Relaxed structures from a DFT study of C substituting for Si at the coincidence interface of tetragonal MoSi2(110) with β-Si3N4(0001)

They can include metastable forms and reference structures, such as a clean host or a free molecule. Learned potentials proposed many of the starting structures, and made any amorphous part.

A slab (CMo18N32Si59), relaxed in r2SCAN with the first 23 atoms held:
110
Lattice="6.7653 3.9183 0 -6.7868 3.9183 0 0 0 36.77" pbc="T T F"
N -0.237 2.461 15.292
N -4.623 2.764 15.269
Si 3.913 4.116 15.349
N -2.154 6.42 15.278
Si 1.504 2.248 15.356
Si 1.093 5.274 15.412
N 2.167 3.876 15.477
N 2.047 1.276 16.677
Si -4.085 3.576 16.692
N 4.467 5.071 16.654
Si -1.153 2.476 16.771
N -2.33 3.887 16.775
N 0.05 5.395 16.824
Si -1.728 5.633 16.766
Si 1.743 1.267 18.424
Si 4.189 4.919 18.395
Si -0.14 4.968 18.615
Si -2.494 3.752 18.793
Mo 1.912 6.416 18.927
Mo -0.333 2.449 19.139
Si 2.005 3.74 19.099
Si 6.443 3.812 19.066
Mo -2.563 6.351 19.054
N 2.169 3.866 6.498
N -0.301 2.464 6.699
N -4.592 2.794 6.699
N -2.16 6.348 6.703
Si 1.282 2.416 6.935
Si 3.868 3.821 6.936
Si 1.354 5.357 6.942
Si -1.312 2.446 8.045
Si -4.104 3.682 8.044
Si -1.638 5.479 8.048
N 1.977 1.416 8.137
N -2.352 3.869 8.073
N 4.381 4.925 8.137
N 0.143 5.256 8.146
N 2.169 3.867 9.543
Si 1.424 2.24 9.604
N -0.336 2.396 9.563
N -4.634 2.862 9.563
Si 3.951 4.034 9.604
Si 1.13 5.324 9.614
N -2.081 6.352 9.565
N 1.94 1.386 11.024
Si -1.308 2.441 11.001
Si -4.11 3.687 10.997
N -2.352 3.87 11.016
N 4.431 4.91 11.022
N 0.135 5.306 11.04
Si -1.632 5.486 11.003
N -0.31 2.424 12.444
N -4.625 2.833 12.44
N -2.109 6.363 12.444
Si 1.453 2.251 12.467
N 2.172 3.87 12.489
Si 3.936 4.058 12.465
Si 1.123 5.301 12.49
N 1.958 1.383 13.893
Si -1.289 2.448 13.892
Si -4.109 3.679 13.871
N -2.347 3.876 13.937
N 4.435 4.931 13.885
N 0.124 5.307 13.932
Si -1.637 5.502 13.889
Si -3.728 3.094 21.122
Si 5.296 3.088 21.205
Si -3.719 5.694 21.207
Si 0.797 5.721 21.2
Mo 0.807 0.47 21.297
Si -1.464 1.789 21.25
Si 0.804 3.095 21.254
Mo -1.463 4.402 21.283
Mo 3.045 4.416 21.3
Si 1.934 1.136 23.498
Mo -0.322 2.442 23.539
Mo 4.183 2.455 23.53
Si -2.579 3.76 23.454
Si 1.939 3.757 23.475
Si 6.461 3.751 23.466
Si -0.344 5.049 23.479
Si 4.182 5.057 23.495
Mo 1.931 6.355 23.523
Si -1.429 1.803 25.731
Si -3.723 3.104 25.737
Si 0.798 5.705 25.75
Si -1.462 7.001 25.744
Mo 0.807 0.483 25.759
Si 3.065 1.792 25.759
Si 0.802 3.095 25.813
Mo -1.46 4.399 25.755
Mo 3.047 4.393 25.845
Si 1.913 1.144 28.04
Mo -0.362 2.419 28.027
Si -2.597 3.779 28.035
C 2.633 4.156 27.963
Si -0.335 5.026 28.04
Si 4.328 5.134 27.956
Mo -2.59 6.346 27.98
Mo 1.915 6.367 27.976
Si -0.315 7.639 28.036
Mo 2.976 4.353 29.916
Mo -6.001 4.368 30.189
Mo -1.503 4.391 30.191
Si -1.477 1.774 30.301
Si 3.059 1.794 30.255
Si -3.78 3.026 30.27
Si 0.711 3.035 30.3
Si 5.235 3.06 30.277
Si 0.793 5.709 30.256
